Relaxed crystal structures

Na2Cd3Si3O10 (C2/c), relaxed in r2SCAN:
{"group": "C2/c", "cell": {"a": 16.525, "b": 5.109, "c": 10.983, "beta": 93.85}, "sites": [["Na", "8f", 0.0467, 0.2383, 0.9676], ["Cd", "4c", 0.25, 0.25, 0], ["Cd", "8f", 0.1576, 0.2146, 0.7063], ["Si", "4e", 0, 0.1855, 0.25], ["Si", "8f", 0.1507, 0.3092, 0.3989], ["O", "8f", 0.046, 0.0168, 0.1518], ["O", "8f", 0.0626, 0.3929, 0.3261], ["O", "8f", 0.1476, 0.4411, 0.5332], ["O", "8f", 0.1569, 0.0061, 0.8964], ["O", "8f", 0.2207, 0.4658, 0.3293]]}

Na2HgSiO4 (I-4), relaxed in r2SCAN:
{"group": "I-4", "cell": {"a": 4.99, "c": 8.969}, "sites": [["Si", "2a", 0, 0, 0], ["Na", "2b", 0, 0, 0.5], ["Hg", "2c", 0, 0.5, 0.25], ["Na", "2d", 0, 0.5, 0.75], ["O", "8g", 0.1936, 0.194, 0.1014]]}

Ag2MgSiO4 (I-4), relaxed in r2SCAN:
{"group": "I-4", "cell": {"a": 4.961, "c": 8.42}, "sites": [["Si", "2a", 0, 0, 0], ["Ag", "2b", 0, 0, 0.5], ["Mg", "2c", 0, 0.5, 0.25], ["Ag", "2d", 0, 0.5, 0.75], ["O", "8g", 0.1493, 0.224, 0.1123]]}
